Relaxed structures: amorphous SiO2/HfO2 with an oxide layer of 75% Ga and 25% Mg

Each slab has the added oxide between SiO2 below and HfO2 above. Learned potentials melted, quenched and relaxed it. DFT then relaxed only its middle, for up to 12 steps.

A slab (Ga6Hf24Mg2O107Si24), relaxed in r2SCAN:
163
Lattice="10.5 0 0 0 10.5 0 0 0 29" pbc="T T F"
O 8.34 2.939 5.429
O 9.342 5.638 5.668
O 2.795 9.296 5.859
O 4.373 0.968 6.017
O 0.444 3.66 6.027
O 0.24 7.899 5.992
Si 9.357 4.074 6.115
O 2.63 5.498 6.133
O 7.881 7.636 6.389
O 5.598 9.187 6.439
Si 9.432 7.019 6.536
O 2.979 3.093 6.633
O 5.832 3.13 6.557
Si 4.148 9.952 6.564
O 5.072 6.774 6.726
Si 1.552 8.604 6.732
Si 7.42 2.819 6.837
Si 1.805 4.212 6.758
Si 4.413 2.364 6.865
Si 6.339 7.835 7.003
Si 3.541 6.37 7.181
O 8.438 3.956 7.513
O 2.469 7.542 7.596
O 0.802 9.751 7.595
O 7.462 1.465 7.77
O 9.897 6.681 8.076
O 1.189 4.68 8.215
O 3.784 10.035 8.157
O 4.423 2.023 8.453
O 3.766 5.393 8.456
O 6.7 7.83 8.581
Si 0.62 0.262 8.834
O 9.77 1.144 8.821
O 1.883 1.278 8.835
Si 3.447 0.871 9.018
Si 0.252 5.694 9.076
Si 8.202 1.289 9.225
O 1.245 6.773 9.758
Si 4.481 5.285 9.934
O 7.867 10.442 10.031
O 7.571 2.47 10.12
Si 6.787 7.393 10.13
O 5.315 3.919 10.155
O 0.589 9.921 10.191
O 9.944 4.921 10.267
O 5.509 6.458 10.303
O 8.183 6.671 10.481
O 3.57 0.388 10.592
O 3.265 5.538 10.973
Si 2.266 6.822 10.98
O 3.108 8.234 11.015
Si 6.519 3.278 11.063
O 6.736 8.573 11.228
Si 8.82 5.455 11.336
Si 7.776 9.786 11.521
O 7.535 4.44 11.629
Si 3.08 9.733 11.647
Si 0.199 10.253 11.728
O 9.324 9.421 11.998
O 10.476 1.329 12.089
O 1.298 6.63 12.238
O 5.972 2.647 12.408
O 1.627 9.847 12.416
O 7.162 0.166 12.69
O 9.173 5.581 12.902
O 4.092 9.969 12.929
Mg 5.433 0.989 13.201
Si 10.339 1.896 13.643
O 8.855 2.577 13.832
Si 1.528 6.793 13.802
Hf 7.717 4.441 13.912
O 6.181 5.652 13.915
O 3.135 7.207 13.948
O 1.079 2.77 14.139
Mg 8.086 0.664 14.342
O 0.486 7.885 14.337
Ga 3.615 8.961 14.413
O 10.149 0.503 14.507
O 1.286 5.446 14.662
Ga 4.779 6.37 14.731
O 3.922 2.497 14.904
O 5.204 8.228 15.024
O 6.184 0.626 15.157
O 8.304 9.371 15.383
Hf 2.305 3.451 15.549
O 2.321 9.56 15.511
O 6.746 3.486 15.571
Hf 10.281 9.247 15.611
O 8.707 5.13 15.693
Ga 6.519 9.313 15.813
O 3.872 5.325 15.931
Ga 10.402 5.801 15.872
Hf 5.313 2.144 16.287
O 1.724 1.888 16.765
O 10.325 7.426 16.803
O 0.811 4.449 16.865
Hf 2.522 10.495 17.225
O 4.395 0.634 17.334
Hf 7.589 4.265 17.297
O 0.284 10.282 17.296
O 3.729 3.325 17.491
O 6.192 9.046 17.514
O 8.954 2.727 17.787
O 6.162 5.778 17.838
O 6.35 2.771 17.962
Hf 4.189 5.22 17.956
Hf 0.139 1.665 18.214
Si 1.078 4.826 18.445
O 2.369 5.788 18.482
Ga 10.061 7.333 18.643
O 3.157 9.174 18.643
O 10.248 5.509 19.001
Hf 5.332 9.784 19.042
O 1.297 3.344 19.12
O 8.304 7.519 19.056
O 1.789 0.807 19.254
Hf 3.252 2.544 19.427
O 7.639 4.46 19.442
O 6.833 0.546 19.477
Hf 7.737 2.231 19.508
Hf 6.922 6.427 19.708
O 9.568 1.244 19.84
O 4.344 4.268 19.823
O 5.397 7.881 19.92
O 0.511 8.265 19.852
Ga 1.861 9.496 19.948
O 4.34 1.009 19.964
O 3.093 2.721 21.528
O 8.345 2.72 21.518
O 3.094 6.219 21.529
O 8.345 6.22 21.518
O 3.093 9.722 21.529
O 8.344 9.721 21.519
O 0.372 2.717 21.719
O 5.619 2.716 21.724
O 0.372 6.218 21.717
O 5.619 6.215 21.722
O 0.371 9.716 21.72
O 5.619 9.716 21.724
Hf 4.506 0.967 22.015
Hf 9.758 0.966 22.003
Hf 4.506 4.466 22.015
Hf 9.758 4.467 22.003
Hf 4.507 7.966 22.014
Hf 9.759 7.966 22.003
Hf 1.841 2.716 23.111
Hf 7.095 2.715 23.105
Hf 1.84 6.216 23.11
Hf 7.095 6.215 23.104
Hf 1.841 9.715 23.111
Hf 7.095 9.715 23.105
O 0.695 0.966 23.531
O 3.135 0.969 23.488
O 5.948 0.965 23.536
O 8.388 0.969 23.476
O 0.694 4.467 23.533
O 3.135 4.466 23.487
O 5.948 4.466 23.536
O 8.388 4.468 23.474
O 0.694 7.965 23.533
O 3.136 7.968 23.485
O 5.948 7.965 23.536
O 8.387 7.968 23.473

A slab (Ga6Hf24Mg2O107Si24), relaxed in r2SCAN:
163
Lattice="10.5 0 0 0 10.5 0 0 0 28" pbc="T T F"
O 6.88 1.986 5.096
O 9.453 3.037 5.086
O 0.9 5.006 5.189
O 8.8 5.603 5.31
O 7.811 8.13 5.331
O 8.746 0.333 5.469
O 3.539 5.602 5.487
O 6.226 5.941 5.589
O 4.389 0.881 5.748
Si 8.409 1.913 5.672
Si 9.922 4.499 5.706
O 1.839 7.519 5.7
O 4.967 3.49 5.795
Si 7.684 6.596 5.932
Si 5.539 1.998 6.019
Si 2.026 5.938 5.953
O 10.185 8.838 6.018
O 2.057 10.131 6
Si 4.941 5.082 6.106
Si 8.664 9.329 6.079
Si 1.22 8.806 6.443
Si 3.386 0.126 6.79
O 8.416 2.32 7.243
O 10.035 4.465 7.335
O 7.998 6.759 7.547
O 3.985 9.291 7.476
O 5.978 1.661 7.565
O 1.813 5.718 7.554
O 8.048 9.364 7.599
O 4.933 5.23 7.709
O 3.024 1.074 8.033
O 1.68 3.224 8.132
O 1.264 8.725 8.064
Si 0.859 4.606 8.249
O 5.887 7.891 8.258
Si 7.259 2.281 8.358
Si 7.469 8.053 8.399
O 6.795 3.813 8.73
Si 4.512 8.521 8.777
Si 2.846 2.406 8.915
Si 5.382 4.553 9.092
O 4.277 3.219 9.33
O 3.26 7.634 9.35
Si 1.876 8.531 9.517
O 7.618 1.681 9.829
O 0.568 4.83 9.797
O 5.054 9.538 9.902
O 7.798 7.893 9.979
O 2.44 9.86 10.203
O 0.495 8.07 10.279
O 5.279 5.484 10.357
O 2.56 2.09 10.505
O 10.46 0.237 10.851
O 8.827 3.831 10.853
Si 7.707 2.666 11.159
Si 10.289 4.456 11.152
Ga 1.698 0.61 11.263
Ga 4.54 2.507 11.285
Si 10.39 9.199 11.295
O 6.241 3.318 11.484
Si 5.051 9.792 11.473
Si 7.645 8.127 11.576
O 5.004 0.848 11.737
O 10.103 5.904 11.852
O 8.97 8.915 11.976
O 6.369 8.983 12.03
O 0.585 3.533 12.208
Mg 5.429 5.122 12.26
O 3.831 9.113 12.336
O 8.197 1.926 12.504
O 0.923 9 12.53
O 7.764 6.782 12.576
O 3.792 3.534 12.694
O 1.944 1.072 13.046
Ga 2.047 2.957 13.08
Si 9.222 6.218 13.138
O 4.707 6.771 13.338
Si 3.827 8.111 13.57
Ga 8.858 2.75 13.918
Si 0.868 8.277 13.948
O 8.996 4.847 14.031
O 10.128 7.187 14.111
O 2.355 7.599 14.061
O 5.776 4.651 14.267
O 5.101 1.537 14.618
O 10.222 1.914 14.689
O 2.389 2.842 14.942
Hf 4.414 3.33 14.933
O 4.644 8.749 14.871
O 0.717 9.438 15.014
Hf 1.262 0.86 15.056
Hf 5.247 6.31 15.277
Ga 4.735 0.015 15.46
O 7.885 3.063 15.495
O 3.691 5.216 15.771
Hf 8.765 4.917 16.123
O 7.179 6.256 16.082
O 3.038 0.315 16.266
O 6.098 0.344 16.82
O 0.187 4.235 16.782
O 5.285 3.254 16.96
Mg 2.133 5.09 17.003
O 0.543 0.381 17.069
Hf 7.08 2.283 17.151
O 5.172 7.268 17.214
O 9.177 6.417 17.5
O 2.03 7.014 17.719
O 8.227 3.951 17.848
Hf 7.202 7.184 18.001
Hf 2.268 0.267 18.146
O 8.756 1.578 18.187
O 8.936 8.684 18.375
Hf 10.086 3.448 18.531
Hf 0.157 7.216 18.528
Hf 5.256 0.029 18.614
O 3.647 1.632 18.646
O 3.567 4.994 18.574
Hf 3.875 7.027 18.636
O 3.638 9.279 18.562
Hf 9.779 10.454 18.576
Ga 4.496 3.358 18.701
O 6.329 8.88 19.048
O 0.865 1.852 19.051
O 6.167 1.909 19.055
O 0.611 5.288 19.101
O 6.45 5.776 19.066
O 0.968 9.152 19.051
O 4.941 0.165 20.673
O 10.19 0.163 20.669
O 4.94 3.663 20.674
O 10.189 3.658 20.665
O 4.94 7.163 20.672
O 10.188 7.161 20.665
O 2.221 0.162 20.864
O 7.471 0.167 20.867
O 2.22 3.664 20.861
O 7.469 3.665 20.867
O 2.219 7.162 20.865
O 7.469 7.166 20.872
Hf 1.105 1.912 21.146
Hf 1.107 5.411 21.147
Hf 1.107 8.912 21.149
Hf 6.355 1.916 21.156
Hf 6.357 5.415 21.157
Hf 6.358 8.917 21.155
Hf 3.693 0.162 22.256
Hf 8.944 0.165 22.256
Hf 3.691 3.662 22.256
Hf 8.945 3.663 22.254
Hf 3.694 7.162 22.257
Hf 8.947 7.163 22.257
O 4.991 1.913 22.633
O 10.243 1.913 22.625
O 4.992 5.414 22.632
O 10.243 5.411 22.622
O 4.991 8.912 22.629
O 10.243 8.908 22.625
O 2.548 1.915 22.672
O 7.8 1.916 22.681
O 2.548 5.412 22.678
O 7.802 5.414 22.683
O 2.549 8.914 22.679
O 7.801 8.919 22.683

A slab (Ga6Hf24Mg2O107Si24), relaxed in r2SCAN:
163
Lattice="10.5 0 0 0 10.5 0 0 0 29" pbc="T T F"
O 8.882 0.385 5.291
O 0.942 1.291 5.385
O 3.593 0.827 5.519
O 0.524 9.231 5.514
O 6.196 0.616 5.604
O 0.556 6.672 5.746
Si 10.387 0.167 5.871
O 2.601 3.229 6.027
Si 7.65 1.052 6.137
Si 2.325 1.642 6.128
O 7.774 2.646 6.084
O 9.667 4.363 6.243
O 2.803 8.039 6.25
O 5.389 7.23 6.434
Si 1.197 8.036 6.367
Si 4.857 0.524 6.502
O 7.023 5.058 6.507
O 4.294 5.002 6.838
Si 0.125 5.529 6.812
Si 8.195 3.984 6.863
Si 5.708 5.776 7.095
Si 4.173 8.086 7.111
Si 2.924 4.26 7.242
O 4.696 9.592 7.203
O 10.269 0.291 7.482
O 1.544 5.079 7.472
O 7.701 0.554 7.689
O 2.305 1.253 7.731
O 4.858 1.587 7.76
O 9.619 6.216 7.906
O 0.794 8.129 7.964
O 8.791 8.791 8.386
Si 8.999 10.402 8.392
O 8.339 3.732 8.46
Si 3.509 1.893 8.637
O 3.242 3.494 8.647
O 3.883 7.493 8.605
Si 9.894 7.629 8.642
O 5.988 5.991 8.683
Si 5.043 6.951 9.603
O 8.996 0.216 9.99
Si 8.505 3.604 10.039
O 3.583 1.315 10.118
O 9.998 7.45 10.258
O 6.055 8.043 10.268
O 7.035 3.253 10.518
O 9.666 2.562 10.551
O 9.054 5.025 10.569
O 4.22 6.31 10.85
Si 9.452 1.13 11.303
Si 9.94 6.126 11.288
Si 3.699 1.618 11.703
O 0.863 5.678 11.831
O 0.028 0.073 11.947
Si 6.192 8.308 11.866
Mg 9.501 8.731 11.946
O 2.715 2.855 12.05
Ga 6.252 3.22 12.108
O 5.262 1.67 12.154
Si 4.704 5.91 12.334
O 7.469 9.16 12.31
O 8.975 6.775 12.445
O 4.78 8.916 12.358
O 3.083 0.293 12.485
O 8.392 1.419 12.532
O 4.92 4.379 12.483
O 6.167 6.747 12.556
O 0.846 8.235 12.661
O 0.349 2.594 13.164
Ga 1.294 9.925 13.233
O 7.517 3.862 13.289
Ga 1.534 6.62 13.28
Mg 6.947 0.336 13.36
Si 1.85 3.114 13.409
O 3.68 6.499 13.534
Si 4.029 9.813 13.508
Ga 9.152 3.014 13.709
Hf 7.858 5.848 13.856
O 1.856 4.63 14.054
O 5.198 0.077 14.302
O 2.75 9.239 14.3
O 2.668 2.147 14.48
O 9.522 4.799 14.488
O 0.305 10.063 14.903
O 5.642 5.461 15.005
O 5.109 8.101 15.04
Si 4.498 6.643 15.053
O 1.099 6.911 15.123
O 8.127 7.099 15.244
O 7.643 10.332 15.316
O 8.813 2.277 15.361
Hf 0.68 4.97 15.785
Ga 0.988 8.594 15.916
Hf 9.341 0.472 15.987
Si 2.377 2.235 16.076
O 0.965 3.049 16.11
Hf 5.896 9.592 16.116
O 3.767 6.275 16.45
O 3.493 3.211 16.838
O 2.181 0.898 16.91
O 6.353 2.908 16.887
Hf 5.232 4.527 16.883
O 9.798 8.658 16.99
O 9.581 5.085 17.107
O 4.691 0.002 17.249
Hf 8.209 3.383 17.241
Hf 8.035 7.063 17.222
O 2.145 8.566 17.343
O 7.008 5.315 17.37
O 6.684 8.364 17.449
O 9.32 1.568 17.669
O 1.666 5.191 17.746
Hf 2.894 6.907 18.431
Hf 3.137 10.298 18.414
O 4.256 5.017 18.735
Hf 2.868 3.4 18.891
Hf 10.395 5.256 18.965
O 4.014 8.475 19.021
Hf 10.266 8.84 19
Ga 10.43 1.545 19.137
O 0.875 3.181 19.107
O 8.888 6.816 19.08
O 0.974 10.479 19.058
O 3.745 1.646 19.189
O 8.54 3.609 19.164
O 0.999 7.051 19.206
O 8.713 10.031 19.289
O 6.139 6.789 20.301
O 6.083 10.289 20.331
O 6.016 3.261 20.381
O 9.567 1.598 20.772
O 3.487 3.572 20.838
O 9.624 5.073 20.826
O 3.614 6.696 20.834
Hf 5.113 1.464 20.887
Hf 5.14 5.076 20.904
O 9.599 8.418 20.875
Hf 5.091 8.528 20.863
O 3.637 10.247 20.891
Hf 8.051 3.285 21.182
Hf 8.051 6.789 21.181
Hf 8.051 10.286 21.185
O 7.161 1.536 21.807
O 1.136 3.276 21.838
O 7.163 5.036 21.8
O 1.135 6.782 21.841
O 7.16 8.536 21.808
O 1.135 10.28 21.85
Hf 0.075 5.035 22.541
Hf 0.073 1.534 22.554
Hf 0.073 8.534 22.55
O 4.213 1.532 22.727
O 4.215 5.036 22.726
O 4.217 8.534 22.738
Hf 2.887 3.281 22.774
Hf 2.888 6.783 22.776
Hf 2.888 10.28 22.78
O 9.359 3.284 22.901
O 9.357 6.778 22.897
O 9.356 10.28 22.907
O 1.848 1.534 23.623
O 1.848 5.029 23.614
O 1.847 8.529 23.622

A slab (Ga6Hf24Mg2O107Si24), relaxed in r2SCAN:
163
Lattice="10.5 0 0 0 10.5 0 0 0 29" pbc="T T F"
O 8.595 2.858 5.487
O 0.786 3.398 5.663
O 10.207 0.818 5.751
O 5.875 2.416 5.808
O 2.65 5.409 5.825
O 3.262 2.797 5.961
O 3.583 8.041 6.035
O 1.741 9.798 6.027
Si 10.053 2.413 6.089
O 4.184 0.282 6.247
Si 7.246 3.088 6.388
Si 2.167 3.931 6.366
O 9.866 8.601 6.445
Si 4.482 1.883 6.492
O 5.073 6.066 6.599
Si 3.532 6.531 6.639
O 7.477 7.368 6.636
Si 3.209 9.513 6.622
Si 0.245 10.005 6.561
O 7.181 4.684 6.67
Si 6.567 6.095 7.173
Si 8.673 8.107 7.469
O 10.048 2.59 7.699
O 7.49 2.323 7.797
O 2.063 4.099 8
O 4.572 2.184 8.081
O 2.935 6.519 8.159
O 3.147 9.309 8.225
O 0.291 10.341 8.151
O 8.343 9.506 8.264
Si 8.811 2.454 8.719
O 8.938 7.068 8.738
O 6.499 6.269 8.794
Si 2.335 5.307 9.071
Si 9.527 10.202 9.161
Si 4.918 1.736 9.618
O 8.622 3.728 9.644
O 4.615 0.174 9.679
O 9.053 1.158 9.658
Si 3.169 9.977 9.672
Si 7.675 6.839 9.754
O 2.035 0.473 10.107
O 3.597 5.284 10.122
O 1.093 5.473 10.123
O 9.915 9.299 10.442
O 3.93 2.709 10.461
O 6.293 1.631 10.572
O 7.212 8.162 10.555
O 3.347 8.767 10.738
O 8.035 5.826 10.926
Si 8.436 4.297 11.125
Si 3.985 5.87 11.571
Si 0.575 5.593 11.678
O 5.188 6.957 11.657
Mg 1.522 0.849 11.83
O 9.953 4.31 11.78
O 10.35 7.028 11.817
Si 6.309 8.176 11.913
Si 10.246 8.638 11.875
O 5.907 9.779 12.031
Si 6.077 0.916 12.06
Si 3.82 2.933 12.062
O 7.429 3.603 12.102
O 2.717 6.782 12.143
Si 2.751 8.404 12.167
O 1.286 9.156 12.249
O 4.19 4.488 12.432
O 2.314 2.556 12.564
O 4.787 1.763 12.688
O 0.084 1.374 12.987
O 1.282 5.05 13.033
O 9.344 9.214 13.054
O 7.215 1.231 13.219
O 7.027 7.663 13.253
O 3.493 9.017 13.441
Hf 0.521 3.274 13.523
Ga 7.418 3.248 13.863
Ga 10.086 10.475 14.109
O 6.182 4.662 14.419
O 9.185 3.541 14.505
Ga 6.412 6.573 14.553
O 5.28 10.3 14.8
Si 4.308 8.965 14.852
Ga 7.069 0.487 14.967
O 4.867 7.483 15.064
O 8.972 0.92 15.234
O 0.844 9.918 15.281
O 0.944 2.881 15.536
O 6.879 2.415 15.595
O 3.958 2.782 15.676
Ga 5.511 3.728 15.858
Mg 4.273 0.864 16.085
O 7.378 6.337 16.079
O 3.323 9.478 16.09
O 7.385 9.723 16.248
Hf 9.489 2.483 16.261
Ga 2.409 2.938 16.649
Hf 1.535 9.944 17.043
O 0.115 0.958 17.433
O 5.216 4.749 17.417
O 10.264 4.719 17.442
O 2.739 1.295 17.517
O 5.407 0.687 17.702
O 0.547 8.051 17.683
O 2.437 4.356 17.828
Hf 6.621 6.313 17.809
O 5.347 8.017 17.799
Hf 1.118 6.095 17.96
Hf 6.709 9.582 17.987
O 8.65 2.568 18.154
O 7.878 7.785 18.476
O 2.872 9.616 18.859
O 7.599 5.05 18.964
O 2.765 6.491 19.047
Hf 4.075 0.856 19.123
Hf 4.079 4.663 19.095
O 8.323 10.113 19.112
Hf 9.69 1.09 19.19
Hf 9.318 4.314 19.157
Hf 9.582 8.301 19.233
Hf 4.042 8.072 19.291
O 4.63 2.797 19.573
O 10.447 6.268 19.605
O 5.25 6.251 19.72
O 0.123 2.803 19.822
O 5.321 9.763 19.794
O 0.258 9.872 19.753
O 4.124 1.048 21.375
O 9.374 1.054 21.369
O 4.12 4.552 21.373
O 9.369 4.554 21.37
O 9.372 8.046 21.373
O 4.123 8.052 21.376
O 1.4 1.047 21.571
O 6.652 1.048 21.562
O 1.398 4.549 21.576
O 6.647 4.548 21.563
O 1.4 8.042 21.574
O 6.649 8.049 21.564
Hf 0.285 2.798 21.857
Hf 5.534 2.798 21.854
Hf 0.283 6.295 21.863
Hf 5.533 6.298 21.853
Hf 0.287 9.796 21.856
Hf 5.533 9.799 21.857
Hf 2.871 1.046 22.961
Hf 8.121 1.048 22.953
Hf 2.872 4.546 22.962
Hf 8.118 4.548 22.954
Hf 2.871 8.045 22.963
Hf 8.118 8.047 22.955
O 4.164 2.797 23.327
O 9.412 2.8 23.326
O 4.167 6.298 23.33
O 9.413 6.297 23.334
O 4.165 9.8 23.333
O 9.413 9.801 23.323
O 1.722 2.797 23.387
O 6.971 2.798 23.38
O 1.724 6.295 23.394
O 6.971 6.299 23.379
O 1.722 9.794 23.386
O 6.972 9.799 23.381

A slab (Ga6Hf24Mg2O107Si24), relaxed in r2SCAN:
163
Lattice="10.5 0 0 0 10.5 0 0 0 28" pbc="T T F"
O 2.804 2.815 5.194
O 8.186 3.61 5.175
O 5.684 2.677 5.341
O 4.209 0.537 5.405
O 9.304 6.249 5.431
O 0.268 4.088 5.515
O 7.726 0.898 5.559
O 0.856 7.983 5.616
Si 4.201 2.12 5.767
Si 7.235 2.443 5.849
Si 9.264 4.665 5.848
O 6.186 9.282 5.837
O 3.549 8.567 5.925
O 8.827 8.846 5.858
Si 1.425 3.113 6.085
Si 9.853 7.605 6.168
Si 4.667 9.713 6.225
Si 7.643 9.903 6.25
O 0.707 1.694 6.479
Si 2.077 8.446 6.6
O 1.689 9.894 7.204
O 4.124 2.274 7.372
O 8.797 4.752 7.403
O 7.365 2.613 7.472
O 1.978 3.761 7.471
Si 0.971 0.713 7.762
O 2.145 7.383 7.833
O 10.065 7.369 7.794
O 4.688 10.034 7.814
O 7.71 10.076 7.861
Si 2.926 2.761 8.339
Si 7.881 3.848 8.389
O 10.11 0.345 8.525
O 1.993 1.491 8.769
Si 0.854 7.152 8.797
O 6.499 4.509 8.954
Si 8.697 10.347 9.149
O 0.609 5.587 9.307
Si 4.825 10.189 9.457
O 8.941 3.763 9.627
O 3.005 3.681 9.713
O 5.189 1.182 9.848
O 9.031 8.887 9.851
O 1.069 8.139 10.021
O 3.349 9.846 10.097
O 8.143 0.854 10.224
Si 9.925 4.936 10.242
O 5.772 9.083 10.336
Si 6.057 5.111 10.39
O 9.022 6.264 10.548
O 6.518 6.628 10.486
Mg 6.672 1.858 10.73
O 4.534 5.268 10.821
Si 3.027 4.742 10.968
Si 9.047 7.81 11.01
O 2.206 6.175 11.3
O 6.694 3.937 11.386
Si 6.208 7.931 11.409
Si 1.494 7.627 11.498
O 0.005 4.29 11.603
Si 2.924 10.187 11.606
O 1.784 0.823 11.763
O 7.784 8.173 11.98
O 10.39 7.75 12.101
O 2.333 8.785 12.22
O 2.862 3.87 12.318
O 4.249 0.157 12.471
Ga 1.862 2.382 12.568
O 5.288 7.619 12.7
O 5.76 2.342 13.033
Si 6.761 3.679 13.03
Ga 9.83 4.068 13.305
O 8.228 3.152 13.38
Si 4.716 1.193 13.611
O 6.346 5.079 13.765
O 0.808 3.029 13.929
Mg 9.526 7.628 13.867
O 3.34 1.95 14.098
O 9.224 5.655 14.083
Ga 4.553 6.606 14.144
O 2.727 6.811 14.053
O 7.811 7.958 14.723
O 5.482 0.377 14.791
Ga 7.573 6.066 14.831
O 0.438 7.752 15.139
Ga 6.433 9.16 15.062
Hf 2.648 3.529 15.195
O 4.175 4.858 15.239
Si 1.679 6.703 15.241
O 5.218 7.824 15.435
O 1.239 5.112 15.488
O 7.072 5.622 16.522
O 1.395 2.728 16.727
O 6.812 10.018 16.674
O 3.927 2.791 16.77
O 2.114 7.107 16.752
O 6.497 2.74 16.892
O 9.352 2.765 16.99
O 9.424 9.848 17.008
O 1.385 9.95 16.956
Hf 5.351 4.485 17.142
O 9.675 6.308 17.105
O 4.236 9.752 17.148
Hf 5.413 0.985 17.168
Hf 0.015 4.453 17.181
Hf 0.202 8.21 17.274
Hf 0.108 1.047 17.383
Ga 5.119 8.059 17.36
O 4.533 6.305 17.474
O 6.787 7.95 18.239
O 1.569 4.682 18.401
Hf 7.994 6.244 18.381
Hf 7.942 9.739 18.405
Hf 2.713 2.802 18.488
Hf 7.863 2.793 18.463
Hf 2.833 6.391 18.536
Hf 2.712 9.825 18.502
O 6.755 0.973 18.693
O 6.765 4.565 18.718
O 1.49 1.149 18.818
O 4.053 1.158 18.848
O 1.48 8.103 18.843
O 9.281 1.054 18.933
O 4.045 4.387 18.906
O 9.303 4.496 18.896
O 9.24 8.073 18.903
O 4.006 8.136 19.015
O 2.878 2.804 20.597
O 8.129 2.812 20.601
O 2.883 6.31 20.596
O 8.131 6.308 20.602
O 2.881 9.815 20.601
O 8.132 9.808 20.601
O 0.156 2.809 20.797
O 5.406 2.807 20.794
O 0.159 6.307 20.791
O 5.409 6.31 20.798
O 0.158 9.808 20.799
O 5.411 9.809 20.792
Hf 4.292 1.057 21.085
Hf 9.544 1.058 21.085
Hf 4.296 4.558 21.08
Hf 9.543 4.559 21.085
Hf 4.297 8.06 21.082
Hf 9.545 8.057 21.085
Hf 1.63 2.807 22.184
Hf 6.877 2.807 22.185
Hf 1.631 6.307 22.18
Hf 6.881 6.308 22.188
Hf 1.63 9.808 22.186
Hf 6.88 9.808 22.184
O 0.482 1.059 22.612
O 2.923 1.06 22.56
O 5.731 1.058 22.611
O 8.172 1.061 22.556
O 0.484 4.561 22.61
O 2.925 4.557 22.55
O 5.732 4.558 22.609
O 8.174 4.56 22.56
O 0.484 8.055 22.611
O 2.925 8.06 22.552
O 5.733 8.062 22.613
O 8.175 8.058 22.558

A slab (Ga6Hf24Mg2O107Si24), relaxed in r2SCAN:
163
Lattice="10.5 0 0 0 10.5 0 0 0 28" pbc="T T F"
O 7.322 1.73 5.031
O 6.641 9.567 5.11
O 9.236 10.458 5.139
O 7.77 4.581 5.348
O 7.495 7.1 5.297
O 0.609 8.67 5.255
O 1.306 0.767 5.499
Si 7.697 0.242 5.583
O 10.034 6.24 5.562
O 4.83 7.526 5.698
O 2.22 6.694 5.756
Si 6.352 8.117 5.843
Si 0.179 10.134 5.794
Si 7.357 3.101 5.937
Si 8.454 5.959 5.939
O 3.028 2.708 5.969
O 4.219 4.967 6.059
Si 0.727 7.261 6.056
Si 3.73 6.478 6.323
O 5.844 3.1 6.554
Si 1.938 1.7 6.671
Si 4.263 3.494 6.725
O 8.655 2.882 6.866
O 7.672 0.173 7.217
O 6.643 8.289 7.425
O 0.143 10.117 7.424
O 0.671 2.4 7.472
O 8.443 6.073 7.572
O 0.541 7.594 7.657
O 2.887 0.908 7.758
O 3.634 6.554 7.92
Si 9.725 2.888 8.053
Si 7.491 9.409 8.226
O 3.903 3.24 8.318
Si 0.024 8.908 8.505
O 10.012 4.357 8.688
O 8.908 8.908 8.816
Si 3.339 1.862 9.02
Si 8.914 5.485 9.052
O 3.901 8.822 9.144
O 9.052 2.076 9.286
Si 3.845 7.164 9.436
O 6.493 9.826 9.432
O 4.46 0.939 9.736
O 0.986 9.122 9.745
Si 4.914 9.894 9.791
O 2.215 2.256 10.117
O 8.051 4.464 10.054
O 9.42 6.645 10.07
O 5.347 7.015 10.165
Si 8.893 3.113 10.545
O 2.852 6.544 10.526
O 10.418 3.301 11.079
O 0.399 0.676 11.232
Si 1.06 2.153 11.288
Si 0.713 9.59 11.275
O 4.942 9.503 11.404
Si 9.225 7.304 11.561
O 8.105 2.395 11.745
O 9.863 8.781 11.681
O 7.66 7.428 11.93
Hf 5.777 7.679 11.934
Mg 2.659 5.535 12.168
O 1.968 9.239 12.214
O 5.653 1.737 12.408
O 6.385 4.266 12.446
O 1.626 2.482 12.73
Si 6.877 2.724 12.698
O 9.918 6.372 12.68
Ga 5.034 0.14 12.859
O 3.807 3.984 12.944
O 4.759 6.339 13.004
Si 5.145 4.804 13.337
O 3.507 0.579 13.747
Ga 3.139 2.41 13.69
O 1.559 5.431 13.821
O 5.768 9.232 13.839
Si 0.298 6.43 14.048
Hf 2.013 9.434 14.209
O 7.249 2.622 14.292
O 0.606 0.185 14.443
O 0.823 7.886 14.435
O 5.534 4.563 14.886
O 9.998 5.719 15.301
O 2.442 2.767 15.39
Si 6.189 3.161 15.426
Ga 0.919 1.512 15.549
Mg 1.087 4.326 15.462
O 5.078 2.027 15.695
O 3.381 9.138 15.74
Hf 5.379 9.601 15.799
O 10.277 2.829 15.947
O 7.085 3.52 16.729
O 7.048 10.338 16.829
O 1.921 0.782 16.927
Ga 9.211 6.164 16.929
O 5.299 8.047 17.037
O 7.827 7.398 17.165
O 10.259 7.77 17.23
O 9.712 0.565 17.326
Hf 3.535 2.115 17.265
O 1.815 4.793 17.322
O 4.502 0.264 17.4
Hf 8.822 2.501 17.37
O 4.45 4.058 17.396
Hf 8.736 9.24 17.614
O 9.422 4.435 17.693
Ga 3.442 5.552 17.82
Ga 3.57 8.948 17.791
O 2.717 7.233 17.898
Hf 0.872 0.652 18.676
O 2.044 2.441 18.75
Hf 6.097 3.945 18.694
Hf 6.318 7.403 18.729
Hf 6.094 0.419 18.758
O 7.306 2.109 18.756
Hf 0.659 4.061 18.78
O 7.165 5.577 18.846
Hf 0.951 7.736 18.805
O 2.079 9.505 18.794
O 4.794 2.162 19.132
O 10.005 2.348 19.143
O 7.399 9.209 19.084
O 4.698 5.847 19.195
O 10.091 9.347 19.233
O 0.088 5.929 19.309
O 4.832 9.157 19.281
O 0.758 0.545 20.889
O 6.007 0.545 20.879
O 0.757 4.043 20.886
O 6.005 4.048 20.879
O 0.759 7.549 20.885
O 6.007 7.544 20.877
O 3.48 0.549 21.072
O 8.732 0.546 21.079
O 3.476 4.046 21.071
O 8.731 4.047 21.078
O 3.481 7.546 21.078
O 8.729 7.549 21.073
Hf 4.596 2.298 21.358
Hf 9.848 2.297 21.37
Hf 4.593 5.795 21.36
Hf 9.844 5.799 21.364
Hf 4.596 9.298 21.358
Hf 9.848 9.296 21.369
Hf 2.014 0.545 22.47
Hf 7.26 0.545 22.465
Hf 2.01 4.045 22.468
Hf 7.257 4.046 22.465
Hf 2.01 7.546 22.469
Hf 7.257 7.546 22.464
O 0.715 2.297 22.846
O 5.964 2.299 22.832
O 0.712 5.8 22.837
O 5.96 5.797 22.836
O 0.718 9.295 22.844
O 5.964 9.297 22.833
O 3.159 2.296 22.887
O 8.405 2.296 22.891
O 3.154 5.792 22.889
O 8.402 5.799 22.888
O 3.16 9.299 22.888
O 8.406 9.294 22.892
